Relaxed point defects in Nb5GaSb2 (I4/mcm)

Each is one defect in a periodic cell, named by the atoms that it adds and removes. Nearby atoms may have rearranged, and its site needn't be the most stable one. Unless it was free, the lattice is the bulk crystal's, which may come from another functional.

One Nb vacancy (Ga6Nb29Sb12), relaxed in r2SCAN:
47
Lattice="0 10.5876 0 5.2938 -5.2938 7.8202 21.1753 0 15.6404" pbc="T T T"
Sb 1.69 3.604 2.432
Nb 2.322 0.799 2.619
Nb 3.028 6.077 2.656
Ga 5.294 5.294 3.921
Nb 5.294 0 3.981
Nb 6.063 2.98 5.246
Nb 4.525 7.607 5.246
Sb 7.069 8.812 5.224
Ga 5.294 5.294 6.506
Nb 5.294 0 6.617
Nb 6.077 -3.028 7.771
Nb 8.322 -0.783 7.771
Nb 9.788 2.322 7.808
Nb 7.615 4.494 7.808
Sb 8.826 7.055 7.819
Sb 6.984 1.69 7.995
Ga 10.588 0 9.124
Nb 10.588 5.294 9.124
Nb 9.788 -2.322 10.44
Nb 11.387 2.322 10.44
Sb 8.826 3.533 10.428
Nb 13.56 4.494 10.44
Sb 12.349 7.055 10.428
Nb 12.853 -0.783 10.476
Ga 15.881 5.294 11.741
Sb 14.106 -1.775 13.023
Nb 12.901 0.769 13.001
Nb 15.113 2.98 13.001
Nb 16.65 7.607 13.001
Nb 13.568 6.063 13.066
Nb 15.881 0 14.266
Ga 15.881 5.294 14.326
Sb 17.643 -1.761 15.639
Nb 18.854 0.799 15.628
Nb 16.681 2.972 15.628
Nb 18.147 6.077 15.591
Nb 20.392 8.322 15.591
Sb 19.485 3.604 15.815
Ga 21.175 0 16.944
Sb 19.485 -3.604 18.072
Nb 21.958 -2.266 18.297
Nb 20.392 2.266 18.297
Nb 21.175 5.294 19.451
Sb 22.951 -3.519 20.843
Nb 24.156 4.525 20.822
Nb 23.489 -0.769 20.886
Sb 24.694 1.775 20.865

One Ga vacancy (Ga5Nb30Sb12), relaxed in r2SCAN:
47
Lattice="0 10.5876 0 5.2938 -5.2938 7.8202 21.1753 0 15.6404" pbc="T T T"
Nb 2.284 0.759 2.563
Sb 1.773 3.513 2.612
Nb 2.965 6.065 2.611
Sb 3.513 8.815 2.612
Nb 5.294 0 3.912
Ga 5.294 5.294 3.92
Nb 6.06 2.976 5.197
Nb 4.528 7.611 5.197
Nb 5.294 0 6.515
Ga 5.294 5.294 6.6
Nb 8.259 -0.772 7.816
Sb 7.067 1.781 7.815
Nb 9.816 2.329 7.816
Sb 8.807 7.067 7.815
Nb 6.053 -3.009 7.864
Nb 7.578 4.535 7.864
Ga 10.588 0 9.124
Nb 10.588 5.294 9.124
Nb 9.816 -2.329 10.431
Nb 12.916 -0.772 10.431
Sb 14.109 1.781 10.432
Nb 11.359 2.329 10.431
Nb 13.597 4.535 10.384
Sb 12.369 7.067 10.432
Nb 15.881 0 11.733
Sb 14.1 -1.781 13.034
Nb 12.905 0.766 13.017
Sb 12.369 3.513 13.034
Nb 15.115 2.976 13.05
Nb 13.564 6.06 13.05
Nb 16.647 7.611 13.05
Nb 15.881 0 14.335
Ga 15.881 5.294 14.327
Sb 17.662 -1.773 15.635
Nb 16.653 2.965 15.636
Sb 19.402 3.513 15.635
Nb 18.21 6.065 15.636
Nb 18.891 0.759 15.684
Nb 20.416 8.303 15.684
Nb 21.175 5.294 16.944
Nb 21.934 -2.284 18.204
Nb 20.416 2.284 18.204
Ga 21.175 0 19.467
Nb 24.152 4.528 20.838
Sb 22.956 -3.513 20.854
Nb 23.493 -0.766 20.87
Sb 24.688 1.781 20.854

One Sb vacancy (Ga6Nb30Sb11), relaxed in r2SCAN:
47
Lattice="0 10.5876 0 5.2938 -5.2938 7.8202 21.1753 0 15.6404" pbc="T T T"
Sb 1.764 3.517 2.571
Nb 2.961 6.049 2.602
Nb 2.314 0.766 2.654
Nb 5.294 0 4.069
Nb 6.047 3.014 5.192
Nb 4.499 7.564 5.164
Sb 7.002 8.862 5.383
Ga 5.278 5.299 6.517
Nb 7.171 1.877 7.738
Nb 8.27 -0.758 7.842
Nb 9.851 2.292 7.848
Nb 7.586 4.557 7.848
Sb 8.86 7.084 7.83
Nb 6.09 -3.025 7.866
Ga 10.583 -0.019 9.144
Nb 10.584 5.291 9.218
Nb 12.901 -0.781 10.418
Sb 8.798 3.504 10.383
Nb 9.82 -2.304 10.49
Nb 11.353 2.314 10.474
Nb 13.577 4.526 10.49
Sb 12.354 7.061 10.47
Ga 10.596 0.005 11.727
Nb 12.917 0.786 13.005
Nb 15.096 2.976 12.99
Nb 13.602 6.048 13.012
Nb 16.667 7.623 13.005
Sb 14.09 -1.791 13.136
Nb 15.876 -0.005 14.343
Ga 15.886 5.278 14.338
Sb 19.535 3.654 15.479
Sb 17.671 -1.728 15.65
Nb 18.851 0.853 15.659
Nb 16.734 2.97 15.659
Nb 18.15 6.09 15.686
Nb 20.417 8.271 15.663
Nb 21.3 5.419 16.781
Ga 21.156 -0.004 16.964
Sb 19.398 -3.529 18.212
Nb 21.93 -2.333 18.242
Nb 20.394 2.314 18.238
Ga 21.18 0.009 19.547
Nb 21.164 5.283 19.472
Sb 22.926 -3.542 20.836
Nb 23.445 -0.795 20.804
Nb 24.151 4.509 20.81
Sb 24.743 1.709 21.023
